Relaxed structures from a DFT study of the aqueous cleavage of the Si-Si bond of SiH2(SiH3)-SiH3 (a cluster model of silicon) by HF with acetic acid; 3 further explicit waters, its parts already together

They can include metastable forms and fragments. Learned potentials proposed many of the starting structures.

The reactants' complex (2 C, 1 F, 19 H, 5 O and 3 Si atoms, singlet), relaxed in B3LYP-D4 in a continuum of water:
30
pbc="F F F"
Si -1.507 -1.963 -1.233
Si 0.738 -1.732 -0.59
Si 2.16 -1.566 -2.452
F 0.559 2.745 1.524
C -1.423 -1.304 3.081
C -1.178 -0.024 2.34
O -1.903 0.345 1.409
O -0.118 0.637 2.745
O -1.302 2.436 0.003
O 0.07 1.736 -2.047
O 2.247 2.074 -0.451
H -1.604 -2.966 -2.329
H -2.051 -0.676 -1.736
H -2.348 -2.434 -0.103
H 1.141 -2.934 0.193
H 0.905 -0.546 0.287
H 3.54 -1.202 -2.032
H 2.216 -2.877 -3.152
H 1.678 -0.544 -3.415
H 0.101 1.484 2.219
H -0.739 -2.066 2.671
H -2.456 -1.641 2.935
H -1.193 -1.188 4.149
H 2.703 1.25 -0.221
H -0.853 2.154 -0.876
H -0.502 2.702 0.631
H 0.086 2.377 -2.774
H 0.948 1.824 -1.591
H 1.712 2.304 0.347
H -1.628 1.595 0.468

The products' complex (2 C, 1 F, 19 H, 5 O and 3 Si atoms, singlet), relaxed in B3LYP-D4 in a continuum of water:
30
pbc="F F F"
Si -0.231 0.552 -3.928
Si -0.78 1.162 -1.729
Si -0.295 2.443 2.335
F -1.114 2.788 -1.787
C -1.477 -1.43 3.298
C -0.661 -1.31 2.045
O 0.508 -0.931 2.034
O -1.323 -1.637 0.951
O 2.406 -1.656 -1.679
O -0.24 -1.386 -1.43
O 2.659 -0.084 0.522
H 1.184 0.102 -3.998
H -1.103 -0.557 -4.396
H -0.401 1.703 -4.855
H 0.336 1.094 -0.767
H -2.038 0.59 -1.206
H -0.712 3.867 2.395
H -1.326 1.665 1.608
H -0.157 1.919 3.715
H 2.476 0.839 0.289
H -1.952 -2.421 3.345
H -0.852 -1.262 4.183
H -2.283 -0.679 3.267
H 1.003 2.343 1.628
H 2.604 -1.05 -0.919
H 2.673 -1.166 -2.472
H 0.735 -1.558 -1.561
H -0.705 -2.026 -1.992
H -0.785 -1.533 0.103
H 1.853 -0.379 1.002

An intermediate (2 C, 1 F, 19 H, 5 O and 3 Si atoms, singlet), relaxed in B3LYP-D4 in a continuum of water:
30
pbc="F F F"
Si -0.337 1.501 1.045
Si -2.062 0.011 1.598
Si -3.749 1.446 0.536
F -0.802 -1.206 2.408
C 4.354 0.783 -0.434
C 3.115 -0.052 -0.527
O 2.302 0.065 -1.449
O 2.967 -0.899 0.469
O 0.252 -1.458 -1.708
O -1.911 -0.264 -2.421
O 0.701 -2.299 0.662
H -0.621 2.824 1.674
H 1.045 1.12 1.447
H -0.321 1.734 -0.427
H -2.407 -1.12 0.689
H -2.698 0.094 2.942
H -5.149 0.905 0.605
H -3.528 1.629 -0.945
H -3.881 2.856 1.037
H 0.116 -1.926 1.391
H 5.217 0.157 -0.164
H 4.212 1.519 0.375
H 4.536 1.31 -1.378
H -0.617 -0.958 -1.911
H 0.239 -1.873 -0.778
H 1.035 -0.804 -1.654
H -2.267 0.464 -1.881
H -2.644 -0.897 -2.496
H 0.803 -3.248 0.831
H 2.103 -1.414 0.461
